Relaxed point defects in CsN3 (I4/mcm)

Each is one defect in a periodic cell, named by the atoms that it adds and removes. Nearby atoms may have rearranged, and its site needn't be the most stable one. Unless it was free, the lattice is the bulk crystal's, which may come from another functional.

C in place of one N atom (CCs12N35, charge -1), loosely relaxed in r2SCAN:
48
Lattice="-6.573 0 8.0895 -6.573 0 -8.0895 -3.2865 -9.8595 -4.0447" pbc="T T T"
Cs -9.873 -9.742 -10.159
N -12.313 -9.025 -8.055
N -7.404 -4.114 -8.065
N -6.565 -3.276 -8.071
N -9.027 -7.416 -8.003
N -9.861 -6.574 -8.003
Cs -9.845 -9.858 -6.08
Cs -9.85 -3.295 -6.077
Cs -6.436 -6.599 -6.025
N -10.705 -7.406 -4.051
N -4.132 -0.851 -4.06
N -13.894 -9.11 -4.044
N -7.449 -9.075 -4.045
N -4.159 -7.458 -4.043
N -9.861 -6.574 -4.045
C -3.287 -6.575 -4.043
N -9.016 -5.741 -4.039
N -12.271 -4.073 -4.043
N -5.829 -4.039 -4.045
N -6.665 -3.2 -4.043
N -7.502 -2.36 -4.041
N -9.867 -0.001 -4.029
Cs -6.433 -6.602 -2.063
Cs -13.286 -6.55 -2.061
Cs -3.263 -3.408 -2.073
Cs -9.871 -9.853 -2.012
Cs -9.874 -3.29 -2.01
N -9.026 -7.417 -0.085
N -9.86 -6.575 -0.085
N -10.694 -5.732 -0.083
N -12.315 -9.034 -0.02
N -7.408 -4.122 -0.034
N -6.567 -3.287 -0.015
N -5.725 -2.452 0.002
N -12.3 -2.438 0.014
N -8.931 -0.927 -0.003
N -2.487 -0.892 -0.001
N -9.77 -0.088 -0.001
N -3.324 -0.054 0
N -4.122 -5.731 0.087
Cs -9.883 -9.739 2.074
Cs -6.716 -6.547 2.065
Cs -9.846 -3.408 2.073
N -8.989 -5.691 4.046
N -6.536 -3.234 4.048
N -7.372 -2.395 4.049
N -4.136 -0.836 4.044
N -9.867 -0.013 4.028

C in place of one N atom (CCs12N35, charge +1, atomic moments summing to 1.4 μB), loosely relaxed in r2SCAN:
48
Lattice="-6.573 0 8.0895 -6.573 0 -8.0895 -3.2865 -9.8595 -4.0447" pbc="T T T"
N -8.984 -7.396 -8.178
N -9.82 -6.555 -8.16
N -7.361 -4.07 -8.139
N -12.223 -9.073 -8.038
Cs -9.613 -9.805 -6.14
Cs -6.619 -6.514 -6.083
Cs -9.856 -3.292 -6.09
Cs -6.583 -0.106 -6.027
N -4.045 -0.852 -4.151
N -15.052 -7.975 -4.081
N -10.718 -7.586 -4.06
N -9.907 -6.719 -4.077
N -9.097 -5.854 -4.093
N -12.386 -4.23 -4.098
N -6.484 -9.793 -4.033
N -7.311 -8.943 -4.033
N -4.144 -6.777 -3.992
N -5.843 -4.077 -3.996
N -6.678 -3.236 -3.973
N -9.774 -0.051 -3.977
N -7.515 -2.394 -3.949
Cs -9.938 -3.501 -2.102
Cs -9.622 -9.829 -1.951
Cs -13.056 -6.613 -1.973
Cs -6.618 -6.49 -1.982
Cs -3.333 -3.205 -1.972
N -12.203 -9.062 -0.033
N -4.082 -5.715 -0.05
N -7.484 -4.044 0.034
N -13.071 -3.259 -0.03
N -6.635 -3.217 0.032
N -12.206 -2.446 -0.011
N -5.794 -2.38 0.03
N -8.801 -1.019 -0.036
N -2.37 -0.784 0.012
N -9.599 -0.245 -0.025
N -8.971 -7.434 0.077
N -9.829 -6.616 0.065
N -10.685 -5.796 0.052
Cs -6.449 -6.594 1.941
Cs -9.961 -3.425 2.08
N -6.633 -3.373 3.976
N -7.453 -2.517 3.961
N -9.767 -0.027 3.975
C -9.358 -7.118 4.072
N -4.04 -0.89 4.127
N -9.735 -5.777 4.186
Cs -6.563 -0.144 6.01

C in place of one N atom (CCs12N35, charge +3), loosely relaxed in r2SCAN:
48
Lattice="-6.573 0 8.0895 -6.573 0 -8.0895 -3.2865 -9.8595 -4.0447" pbc="T T T"
N -9.005 -7.421 -8.321
N -9.834 -6.573 -8.301
N -7.385 -4.091 -8.185
N -12.167 -9.116 -8.071
Cs -6.767 -6.531 -6.184
Cs -9.596 -9.81 -6.145
Cs -9.863 -3.314 -6.086
Cs -6.529 -0.182 -6.036
N -10.65 -7.6 -4.055
N -9.865 -6.711 -4.077
N -9.08 -5.824 -4.098
N -12.4 -4.273 -4.086
N -4.029 -0.856 -4.15
N -6.457 -9.721 -4.007
N -7.286 -8.873 -4.016
N -4.273 -6.592 -4.003
N -5.732 -4.219 -3.989
N -6.563 -3.372 -3.95
N -9.715 -0.097 -3.997
N -7.394 -2.53 -3.911
N -3.418 -5.688 -3.806
Cs -9.951 -3.52 -2.085
Cs -12.952 -6.693 -1.987
Cs -9.61 -9.853 -1.938
Cs -6.78 -6.498 -1.896
Cs -3.311 -3.043 -1.9
N -4.088 -5.724 -0.193
N -13.086 -3.291 -0.056
N -8.868 -0.89 -0.098
N -9.664 -0.115 -0.093
N -12.17 -9.087 0.013
N -12.212 -2.488 -0.02
N -5.798 -2.379 0.043
N -2.343 -0.711 0.045
N -7.495 -4.034 0.06
N -6.644 -3.209 0.051
N -8.986 -7.455 0.177
N -9.839 -6.633 0.179
N -10.692 -5.81 0.181
Cs -6.341 -6.666 1.945
Cs -9.926 -3.31 2.026
N -8.575 -7.831 3.964
N -6.648 -3.417 3.987
N -7.469 -2.562 3.972
N -9.741 -0.042 3.997
C -9.461 -7.021 4.074
N -3.976 -0.939 4.12
Cs -6.491 -0.201 6.008

C in place of one N atom (CCs12N35, atomic moments summing to 0.7 μB), relaxed in r2SCAN:
48
Lattice="-6.573 0 8.0895 -6.573 0 -8.0895 -3.2865 -9.8595 -4.0447" pbc="T T T"
N -12.309 -9.014 -8.065
N -9.026 -7.415 -8.068
N -9.863 -6.575 -8.066
N -7.41 -4.121 -8.085
N -6.571 -3.282 -8.084
Cs -6.581 -6.563 -6.061
Cs -9.852 -3.286 -6.051
Cs -6.564 -0.019 -6.065
N -10.708 -7.403 -4.052
N -4.126 -0.846 -4.053
N -13.969 -9.034 -4.045
N -7.409 -9.03 -4.043
N -4.155 -7.448 -4.044
N -9.86 -6.574 -4.045
C -3.288 -6.574 -4.043
N -9.013 -5.745 -4.038
N -12.311 -4.118 -4.045
N -5.752 -4.114 -4.043
N -6.587 -3.273 -4.043
N -7.422 -2.431 -4.042
Cs -13.141 -6.586 -2.028
Cs -6.576 -6.573 -2.041
Cs -9.862 -3.281 -2.034
Cs -3.29 -3.278 -2.031
Cs -6.569 -0.006 -2.01
N -6.577 -9.85 0.011
N -12.31 -9.027 -0.001
N -9.022 -7.412 -0.023
N -9.859 -6.573 -0.023
N -10.696 -5.733 -0.02
N -4.127 -5.736 0.023
N -7.411 -4.133 -0.023
N -6.569 -3.297 -0.009
N -5.728 -2.462 0.004
N -12.306 -2.444 0.007
N -9.011 -0.856 -0.001
N -2.452 -0.853 -0.004
N -9.847 -0.015 0
N -3.288 -0.012 -0.001
Cs -6.573 -6.575 2.043
Cs -9.869 -3.272 2.022
Cs -6.584 -0.005 2.009
N -8.993 -5.701 4.048
N -6.573 -3.276 4.048
N -4.133 -0.825 4.042
N -9.861 -0.007 4.04
N -7.408 -2.434 4.052
Cs -6.568 -0.009 6.078

C in place of one N atom (CCs12N35, charge +2, atomic moments summing to 0.7 μB), loosely relaxed in r2SCAN:
48
Lattice="-6.573 0 8.0895 -6.573 0 -8.0895 -3.2865 -9.8595 -4.0447" pbc="T T T"
N -8.916 -7.495 -8.613
N -9.637 -6.595 -8.36
N -7.315 -4.085 -8.278
N -12.154 -9.071 -8.128
Cs -6.712 -6.621 -6.306
Cs -9.801 -3.248 -6.115
Cs -6.589 -0.366 -6.019
N -5.827 -4.341 -4.358
N -9.96 -6.761 -4.263
N -9.226 -5.833 -4.334
N -10.698 -7.688 -4.189
N -12.322 -4.233 -4.196
N -4.035 -0.868 -4.221
N -6.456 -9.699 -4.08
N -7.306 -8.876 -4.149
N -6.595 -3.477 -4.101
N -9.717 -0.036 -4.055
N -7.369 -2.613 -3.849
N -13.155 -9.83 -3.34
N -3.729 -6.833 -2.849
N -4.192 -5.78 -2.461
Cs -12.76 -6.576 -2.077
Cs -7.126 -6.461 -2.109
Cs -9.938 -3.404 -2.131
Cs -6.394 -0.051 -2.132
Cs -3.239 -2.888 -1.962
N -12.164 -9.107 -0.143
N -3.816 -5.689 -0.139
N -13.018 -3.284 -0.115
N -7.494 -4.024 -0.044
N -6.627 -3.217 -0.023
N -12.148 -2.478 -0.041
N -5.761 -2.406 0.001
N -2.322 -0.666 0.029
N -9.794 -6.685 0.118
N -10.623 -5.838 0.077
N -9.205 -0.662 0.143
N -8.961 -7.526 0.152
Cs -6.285 -6.543 1.748
Cs -6.307 -0.05 2.043
Cs -9.879 -3.499 2.063
N -8.502 -7.637 3.75
N -6.598 -3.405 3.921
N -7.447 -2.577 3.947
N -9.743 -0.057 3.886
N -3.993 -0.865 4.06
C -9.268 -7.126 4.479
Cs -6.505 -0.189 5.957
